Relaxed surfaces of HgC3N2H6Cl2 (Fddd)

Miller indices refer to the conventional cell with roughly a = 7.5 Å, b = 10.8 Å, c = 31.7 Å. A slab's termination, or an adsorbate's site, needn't be the most stable one. Unless it was free, the lattice is the bulk crystal's, which may come from another functional.

A (101) slab (36 C, 24 Cl, 72 H, 12 Hg and 24 N atoms), relaxed in r2SCAN+rVV10 with the first 98 atoms held:
168
Lattice="10.7183 0 0 0 16.0325 0 0 0 29.3764" pbc="T T F"
H 4.651 6.422 11.644
H 6.067 14.438 11.644
C 2.339 4.008 11.713
C 5.7 4.008 11.713
C 5.019 12.024 11.713
C 8.379 12.024 11.713
H 4.651 1.595 11.782
H 6.067 9.611 11.782
Cl 7.534 6.832 12.013
Cl 3.184 14.848 12.013
C 4.019 5.662 12.109
C 6.699 13.678 12.109
H 6.326 3.246 12.179
H 4.392 11.263 12.179
N 3.162 2.968 12.349
N 7.556 10.985 12.349
H 1.713 4.476 12.473
H 9.006 12.492 12.473
Cl 0.505 6.661 12.725
Cl 10.213 14.678 12.725
N 4.877 4.647 12.751
N 5.842 12.663 12.751
Hg 1.34 1.035 12.921
H 8.75 3.061 12.933
H 3.388 6.129 12.868
Hg 9.379 9.052 12.921
H 1.968 11.077 12.933
H 7.331 14.145 12.868
H 10.007 4.3 13.229
H 0.711 12.316 13.229
C 4.019 3.612 13.367
C 6.699 11.628 13.367
C 9.379 3.535 13.69
C 1.34 11.551 13.69
H 4.648 2.847 13.828
H 6.071 10.863 13.828
H 3.391 4.086 14.124
Hg 6.699 6.111 14.136
H 7.327 12.102 14.124
Hg 4.019 14.128 14.136
H 8.747 1.018 14.189
H 1.971 9.034 14.189
Cl 5.864 0.485 14.332
N 10.236 2.5 14.306
Cl 4.854 8.502 14.332
N 0.483 10.516 14.306
H 7.072 2.671 14.583
H 3.646 10.687 14.583
N 8.521 4.178 14.708
N 2.197 12.195 14.708
C 9.379 1.485 14.948
H 0.967 3.9 14.878
C 1.34 9.501 14.948
H 9.751 11.917 14.878
Cl 2.175 0.315 15.044
Cl 8.544 8.331 15.044
C 0.341 3.139 15.344
C 7.698 3.139 15.344
H 10.01 5.552 15.275
C 3.02 11.155 15.344
C 10.378 11.155 15.344
H 0.708 13.568 15.275
H 10.01 0.725 15.413
H 0.708 8.741 15.413
Cl 2.175 5.963 15.644
Cl 8.544 13.979 15.644
C 9.379 4.792 15.74
C 1.34 12.808 15.74
H 0.967 2.377 15.81
H 9.751 10.393 15.81
N 8.521 2.099 15.98
N 2.197 10.115 15.98
H 7.072 3.607 16.104
H 3.646 11.623 16.104
N 10.236 3.778 16.382
Cl 5.864 5.792 16.356
N 0.483 11.794 16.382
Cl 4.854 13.808 16.356
H 8.747 5.259 16.499
H 1.971 13.275 16.499
Hg 6.699 0.166 16.552
H 3.391 2.192 16.564
Hg 4.019 8.182 16.552
H 7.327 10.208 16.564
H 4.648 3.43 16.86
H 6.071 11.447 16.86
C 9.379 2.743 16.998
C 1.34 10.759 16.998
C 4.019 2.665 17.321
C 6.699 10.682 17.321
H 10.007 1.977 17.459
H 0.711 9.994 17.459
H 3.388 0.149 17.82
H 8.75 3.216 17.755
Hg 1.34 5.242 17.767
H 7.331 8.165 17.82
H 1.968 11.232 17.755
Hg 9.379 13.258 17.767
Cl 4.263 10.862 7.227
Cl 9.235 14.797 8.225
Cl 2.035 7.365 8.353
H 3.392 3.947 9.31
Hg 3.823 9.942 9.253
H 7.332 11.963 9.305
H 4.653 5.167 9.608
H 6.067 13.176 9.596
C 4.026 4.405 10.072
C 6.699 12.421 10.065
Hg 1.354 7.003 10.547
Hg 9.688 14.806 10.458
H 3.395 1.899 10.557
H 7.334 9.91 10.562
N 4.877 3.377 10.681
N 5.841 11.385 10.677
Cl 0.3 1.458 10.804
Cl 10.305 9.46 10.752
H 1.709 3.547 10.953
H 9.008 11.562 10.953
N 3.16 5.053 11.084
N 7.554 13.065 11.082
H 4.388 12.781 11.247
C 4.033 2.366 11.31
H 6.335 4.763 11.253
Cl 3.342 9.045 11.339
C 6.695 10.375 11.317
Cl 0.58 15.58 17.84
N 5.833 9.661 17.943
N 4.864 1.65 17.974
H 1.687 1.822 18.106
H 8.999 9.746 18.16
N 3.119 3.331 18.298
N 7.602 11.313 18.315
H 4.439 11.116 18.541
C 3.978 0.639 18.595
H 6.259 3.089 18.614
C 6.704 8.638 18.585
Cl 3.079 7.547 18.663
Cl 7.551 15.523 18.69
C 2.273 2.288 18.9
H 4.582 4.7 18.937
C 8.408 10.231 18.944
H 6.157 12.715 18.916
H 6.062 7.885 19.047
C 5.049 10.339 19.012
C 5.629 2.315 19.063
H 4.601 15.93 19.099
C 3.937 3.937 19.378
C 6.766 11.933 19.374
H 6.258 1.568 19.545
H 4.399 9.603 19.483
N 3.067 1.25 19.571
H 1.603 2.752 19.627
N 7.572 9.231 19.592
H 9.075 10.682 19.677
Cl 0.14 5.005 19.755
Cl 10.403 12.884 19.903
N 4.752 2.932 20.049
N 5.904 10.95 20.019
H 3.263 4.407 20.096
H 7.428 12.382 20.117
Hg 0.869 15.635 20.155
C 3.876 1.904 20.62
C 6.747 9.899 20.606
H 4.485 1.147 21.117
H 6.106 9.157 21.085
H 3.205 2.36 21.349
H 7.401 10.348 21.356
Cl 1.049 15.885 22.416

A (113) slab (36 C, 24 Cl, 72 H, 12 Hg and 24 N atoms), relaxed in r2SCAN+rVV10 with the first 76 atoms held:
168
Lattice="6.5315 0 0 0.1287 18.0988 0 0 0 30.2161" pbc="T T F"
H 5.911 10.212 11.501
H 0.755 12.161 11.54
Cl 1.46 15.232 11.546
C 2.605 9.365 11.692
H 0.101 8.597 11.75
H 2.511 12.003 11.807
N 1.421 10.21 11.958
H 2.447 8.373 12.12
H 3.479 9.836 12.148
Cl 2.044 5.71 12.348
Cl 4.359 3.056 12.59
H 3.955 0.392 12.818
H 3.053 17.028 12.79
N 5.11 16.654 12.98
H 4.021 14.86 13.131
H 6.302 0.168 13.188
C 3.926 17.499 13.246
Cl 5.071 11.632 13.391
H 5.777 14.703 13.398
H 0.62 16.652 13.437
H 5.087 7.566 13.49
C 4.899 15.325 13.585
C 6.277 17.278 13.621
H 6.06 5.4 13.828
Cl 0.913 2.29 13.889
H 0.902 7.35 13.865
Hg 2.636 4.714 14.443
Hg 0.501 10.767 14.454
Cl 1.806 13.496 14.49
C 4.929 7.671 14.565
N 3.703 17.643 14.701
H 4.056 8.298 14.756
H 2.646 15.838 14.817
H 4.929 1.145 14.876
C 5.901 5.498 14.904
C 0.749 7.45 14.94
N 4.687 15.439 15.04
N 4.706 6.329 15.144
N 6.094 17.424 15.073
N 6.113 8.314 15.176
C 4.77 0.156 15.312
H 5.743 4.509 15.34
C 3.52 16.302 15.276
H 1.623 7.914 15.399
N 0.565 6.109 15.516
H 0.213 15.454 15.46
Cl 2.463 10.256 15.726
C 5.871 16.081 15.651
Hg 1.504 0.939 15.774
Hg 3.767 12.986 15.762
Cl 3.227 3.364 16.327
H 4.611 0.254 16.388
H 3.366 16.402 16.351
C 4.523 6.475 16.595
C 5.901 8.427 16.631
H 5.713 16.187 16.726
H 3.648 7.101 16.779
H 5.024 9.05 16.818
Cl 5.729 12.12 16.825
H 4.369 5.486 17.028
C 0.342 6.254 16.97
H 0.248 8.892 17.085
N 5.69 7.099 17.236
H 0.184 5.262 17.399
H 1.216 6.724 17.426
Cl 6.313 2.598 17.627
Cl 2.224 18.043 17.868
H 0.79 13.917 18.068
H 1.821 15.379 18.096
N 2.847 13.542 18.258
H 1.758 11.749 18.409
C 1.663 14.387 18.524
H 4.168 15.156 18.466
Cl 2.808 8.521 18.67
H 3.514 11.592 18.676
H 4.889 13.541 18.715
Cl 4.601 8.765 7.109
N 0.596 1.668 7.721
H 5.083 2.112 7.674
H 6.159 3.529 7.657
H 2.001 3.215 7.853
H 6.134 18.008 7.901
H 2.654 1.565 8.036
Cl 0.892 14.634 7.953
H 1.362 17.799 8.048
C 6.005 2.533 8.077
H 0.829 10.679 8.211
C 0.39 0.347 8.296
C 1.82 2.229 8.278
Cl 3.19 5.34 8.564
H 1.797 8.512 8.555
H 3.191 10.465 8.59
Cl 4.11 16.648 9.094
Hg 4.855 7.789 9.208
C 0.67 10.78 9.286
Hg 2.695 13.957 9.269
N 5.867 2.658 9.547
H 6.327 11.408 9.465
C 1.634 8.612 9.631
H 4.762 0.886 9.713
H 0.748 4.211 9.661
C 3.022 10.562 9.664
N 0.272 0.418 9.778
N 1.743 2.359 9.755
N 0.445 9.442 9.868
N 1.852 11.423 9.898
H 2.351 0.365 10.078
C 5.684 1.313 10.111
C 0.588 3.219 10.087
H 1.477 7.624 10.07
H 3.893 11.024 10.131
N 2.834 9.219 10.24
C 1.512 1.017 10.327
Cl 4.682 13.433 10.433
Hg 6.048 16.141 10.436
Hg 3.785 4.005 10.462
Cl 5.489 6.441 11.049
H 5.611 1.4 11.196
H 0.502 3.303 11.173
C 0.255 9.587 11.315
H 1.418 1.11 11.411
C 1.634 11.537 11.351
H 2.722 4.544 18.805
C 2.634 12.215 18.865
C 4.013 14.166 18.901
H 3.637 2.351 19.043
H 5.06 4.254 19.02
Cl 5.311 17.311 19.168
Hg 0.355 1.649 19.754
Hg 4.752 7.612 19.78
Cl 6.118 10.319 19.783
C 2.628 4.637 19.889
N 1.434 14.534 19.976
C 3.552 2.435 20.129
C 4.988 4.341 20.105
H 1.789 5.289 20.138
H 0.376 12.729 20.085
H 2.792 16.129 20.146
N 2.417 12.329 20.318
N 3.824 14.31 20.349
N 3.868 5.236 20.438
N 2.397 3.295 20.462
H 5.909 4.768 20.503
H 3.392 1.443 20.555
C 1.247 13.19 20.552
C 2.635 15.141 20.586
N 4.804 2.996 20.669
H 4.473 12.345 20.751
Hg 1.574 9.796 20.948
C 3.599 12.972 20.93
Hg 5.945 15.963 21.008
Cl 0.159 7.104 21.122
H 1.077 13.288 21.626
Cl 0.95 0.314 21.652
H 2.472 15.241 21.661
C 2.32 3.425 21.939
C 3.75 5.307 21.92
H 3.439 13.074 22.005
C 4.666 3.12 22.139
H 1.486 4.089 22.18
H 2.906 5.954 22.168
H 4.667 5.745 22.315
Cl 3.377 9.119 22.263
H 2.139 2.439 22.363
H 5.589 3.542 22.542
N 3.544 3.985 22.495
H 4.512 2.125 22.559
Cl 6.2 14.988 23.107

A (013) slab (60 C, 40 Cl, 120 H, 20 Hg and 40 N atoms), relaxed in r2SCAN+rVV10 with the first 96 atoms held:
280
Lattice="7.4673 0 0 0 22.3962 0 0 0 33.2901" pbc="T T F"
Cl 2.434 4.276 13.339
Cl 5.033 15.474 13.339
Cl 0.567 0.846 13.651
Cl 6.9 12.044 13.651
H 5.127 8.752 13.809
H 2.34 19.95 13.809
H 2.17 6.663 14.066
C 2.8 7.553 14.084
N 1.94 8.745 14.131
C 2.8 9.943 14.135
H 2.171 10.836 14.148
H 5.298 17.861 14.066
C 4.667 18.751 14.084
N 5.527 19.943 14.131
C 4.667 21.141 14.135
H 5.296 22.034 14.148
H 7.163 3.743 14.532
H 0.304 14.941 14.532
H 7.164 6.128 14.585
H 0.303 17.326 14.585
H 3.431 7.544 14.974
H 3.429 9.929 15.027
H 4.036 18.742 14.974
H 4.038 21.127 15.027
H 5.905 2.836 15.411
C 6.534 3.728 15.425
N 5.674 4.927 15.429
H 1.562 14.034 15.411
C 0.933 14.927 15.425
N 1.794 16.125 15.429
C 6.534 6.118 15.475
H 5.903 7.008 15.493
C 0.933 17.316 15.475
H 1.564 18.206 15.493
H 1.393 4.92 15.75
H 6.074 16.118 15.75
Cl 3.167 1.627 15.908
Cl 4.301 12.825 15.908
Cl 6.168 9.396 16.22
Cl 1.3 20.594 16.22
Hg 0.933 1.172 16.637
N 7.394 3.696 16.622
H 4.207 4.018 16.625
C 0.768 4.912 16.645
C 4.833 4.912 16.645
Hg 6.534 12.37 16.637
N 0.073 14.894 16.622
H 3.26 15.216 16.625
C 2.634 16.11 16.645
C 6.7 16.11 16.645
H 4.207 5.807 16.665
N 7.394 6.128 16.668
Hg 0.933 8.653 16.653
H 3.26 17.005 16.665
N 0.073 17.327 16.668
Hg 6.534 19.851 16.653
Cl 6.168 0.429 17.07
Cl 1.3 11.627 17.07
Cl 3.167 8.197 17.382
Cl 4.301 19.395 17.382
H 1.393 4.904 17.54
H 6.074 16.102 17.54
H 5.903 2.816 17.797
C 6.534 3.706 17.815
H 1.564 14.014 17.797
C 0.933 14.904 17.815
N 5.674 4.898 17.862
C 6.534 6.096 17.866
H 5.905 6.988 17.879
N 1.794 16.096 17.862
C 0.933 17.294 17.866
H 1.562 18.187 17.879
H 3.431 2.281 18.316
H 4.038 11.094 18.263
H 4.036 13.479 18.316
H 3.429 22.292 18.263
H 7.164 3.696 18.705
H 0.303 14.894 18.705
H 7.163 6.081 18.758
H 0.304 17.28 18.758
H 5.296 10.187 19.142
H 2.171 21.385 19.142
N 1.94 1.079 19.16
C 2.8 2.271 19.206
H 2.17 3.161 19.224
C 4.667 11.079 19.155
N 5.527 12.278 19.16
C 4.667 13.469 19.206
H 5.298 14.359 19.224
C 2.8 22.277 19.155
H 5.127 1.073 19.481
H 2.34 12.271 19.481
Cl 0.567 8.978 19.639
Cl 6.9 20.176 19.639
Cl 2.434 5.548 19.951
Cl 5.033 16.746 19.951
H 0.71 0.271 7.106
H 0.766 2.657 7.108
H 6.758 11.469 7.106
H 6.701 13.855 7.108
C 1.24 0.265 8.061
N 2.111 1.432 8.142
H 6.367 1.502 8.112
C 1.295 2.638 8.063
H 1.935 3.516 8.141
H 5.626 10.555 8.139
C 6.227 11.463 8.061
N 5.357 12.63 8.142
H 1.1 12.7 8.112
C 6.172 13.837 8.063
H 5.532 14.714 8.141
H 1.842 21.753 8.139
Cl 2.822 9.596 8.254
Cl 4.645 20.794 8.254
Cl 1.275 6.002 8.662
Cl 6.192 17.2 8.662
C 6.899 1.492 9.065
C 0.568 12.69 9.065
N 0.239 0.261 9.153
N 0.289 2.693 9.157
Hg 0.806 8.934 9.239
N 7.228 11.459 9.153
N 7.178 13.891 9.157
Hg 6.661 20.133 9.239
Hg 6.636 5.158 9.257
Hg 0.831 16.356 9.257
C 2.806 1.415 9.426
C 4.661 12.614 9.426
H 3.401 0.503 9.494
H 3.455 2.287 9.506
H 4.066 11.701 9.494
H 4.012 13.486 9.506
Cl 4.377 4.694 9.618
Cl 3.09 15.892 9.618
Cl 6.069 8.177 9.66
Cl 1.398 19.375 9.66
H 6.178 1.512 9.885
H 1.29 12.71 9.885
C 0.953 0.276 10.432
C 1.015 2.662 10.44
C 6.514 11.474 10.432
C 6.453 13.86 10.44
H 1.664 3.538 10.504
H 5.911 10.568 10.51
H 5.804 14.736 10.504
H 1.556 21.766 10.51
N 1.84 1.444 10.555
N 5.627 12.642 10.555
H 3.414 7.587 10.795
H 3.426 9.951 10.844
H 4.054 18.785 10.795
H 4.041 21.149 10.844
H 0.227 0.306 11.246
H 7.241 11.504 11.246
H 0.297 2.68 11.265
H 7.17 13.879 11.265
H 2.163 6.681 11.686
C 2.791 7.574 11.693
N 1.93 8.772 11.699
C 2.797 9.959 11.736
H 2.175 10.855 11.743
H 5.304 17.879 11.686
C 4.676 18.772 11.693
N 5.538 19.97 11.699
C 4.67 21.157 11.736
H 5.292 22.053 11.743
H 5.126 8.766 12.02
H 2.341 19.964 12.02
Cl 6.87 5.48 12.155
Cl 0.598 16.678 12.155
Cl 5.058 2.07 12.461
Cl 2.41 13.268 12.461
Hg 2.815 1.292 12.905
Hg 4.657 4.995 12.901
N 3.658 7.542 12.889
H 0.466 7.871 12.903
C 1.096 8.762 12.92
C 4.5 8.758 12.913
H 0.473 9.659 12.941
N 3.658 9.974 12.932
Hg 4.652 12.49 12.905
Hg 2.81 16.193 12.901
N 3.81 18.74 12.889
H 7.002 19.069 12.903
C 2.967 19.956 12.913
C 6.372 19.96 12.92
H 6.994 20.857 12.941
N 3.809 21.172 12.932
H 0.473 0.165 20.349
H 6.994 11.363 20.349
C 1.096 1.062 20.37
C 4.5 1.066 20.377
H 0.466 1.953 20.387
N 3.658 2.282 20.401
Hg 4.657 4.829 20.389
Hg 2.815 8.532 20.385
N 3.809 11.048 20.358
C 2.967 12.264 20.377
C 6.372 12.26 20.37
H 7.002 13.152 20.387
N 3.81 13.48 20.401
Hg 2.81 16.027 20.389
Hg 4.652 19.73 20.385
N 3.658 22.246 20.358
Cl 5.058 7.754 20.829
Cl 2.41 18.952 20.829
Cl 6.87 4.344 21.135
Cl 0.598 15.542 21.135
H 5.126 1.059 21.27
H 2.341 12.257 21.27
H 5.292 10.167 21.547
H 2.175 21.365 21.547
N 1.93 1.052 21.591
C 2.791 2.25 21.597
H 2.163 3.143 21.604
C 4.67 11.064 21.554
N 5.538 12.25 21.591
C 4.676 13.448 21.597
H 5.304 14.341 21.604
C 2.797 22.262 21.554
H 0.297 7.144 22.026
H 0.227 9.518 22.045
H 7.17 18.342 22.026
H 7.241 20.716 22.045
H 4.041 11.072 22.446
H 3.426 22.27 22.446
H 3.414 2.237 22.495
H 4.054 13.435 22.495
N 1.84 8.38 22.736
N 5.627 19.578 22.736
H 1.664 6.286 22.786
C 1.015 7.162 22.85
H 1.556 10.454 22.78
H 5.804 17.484 22.786
C 6.453 18.36 22.85
H 5.911 21.652 22.78
C 0.953 9.548 22.858
C 6.514 20.746 22.858
H 6.178 8.312 23.405
H 1.29 19.51 23.405
Cl 6.069 1.647 23.63
Cl 1.398 12.845 23.63
Cl 4.377 5.13 23.672
Cl 3.09 16.328 23.672
H 3.455 7.537 23.784
H 3.401 9.321 23.797
H 4.012 18.735 23.784
H 4.066 20.519 23.797
C 2.806 8.409 23.864
C 4.661 19.607 23.864
Hg 6.636 4.666 24.033
Hg 0.831 15.864 24.033
Hg 0.806 0.89 24.051
N 0.289 7.131 24.133
N 0.239 9.563 24.137
Hg 6.661 12.088 24.051
N 7.178 18.329 24.133
N 7.228 20.761 24.137
C 6.899 8.332 24.225
C 0.568 19.53 24.225
Cl 1.275 3.822 24.628
Cl 6.192 15.02 24.628
Cl 2.822 0.228 25.036
Cl 4.645 11.426 25.036
H 1.935 6.308 25.15
N 2.111 8.392 25.148
H 5.532 17.506 25.15
N 5.357 19.59 25.148
C 1.295 7.186 25.227
H 6.367 8.322 25.178
C 1.24 9.559 25.229
H 1.842 10.467 25.151
C 6.172 18.384 25.227
H 1.1 19.521 25.178
C 6.227 20.758 25.229
H 5.626 21.665 25.151
H 0.766 7.167 26.182
H 0.71 9.553 26.184
H 6.701 18.365 26.182
H 6.758 20.751 26.184
